Relaxed crystal structures

Tl2Be3S4 (C222), relaxed in r2SCAN+rVV10:
{"group": "C222", "cell": {"a": 5.087, "b": 13.132, "c": 5.084}, "sites": [["Be", "2b", 0, 0.5, 0], ["Be", "2c", 0.5, 0, 0.5], ["Be", "2d", 0, 0, 0.5], ["S", "8l", 0.2573, 0.0888, 0.2581], ["Tl", "4k", 0.25, 0.25, 0.7487]]}

NaVS2 (Cm), relaxed in r2SCAN+rVV10:
{"group": "Cm", "cell": {"a": 6.139, "b": 10.631, "c": 6.808, "beta": 107.46}, "sites": [["V", "2a", 0.038, 0, 0], ["V", "4b", 0.497, 0.153, 0.0009], ["Na", "2a", 0.5213, 0, 0.4981], ["Na", "4b", 0.5058, 0.3275, 0.5046], ["S", "2a", 0.7571, 0, 0.2086], ["S", "4b", 0.741, 0.3295, 0.2087], ["S", "2a", 0.2696, 0, 0.7748], ["S", "4b", 0.2784, 0.3335, 0.805]]}
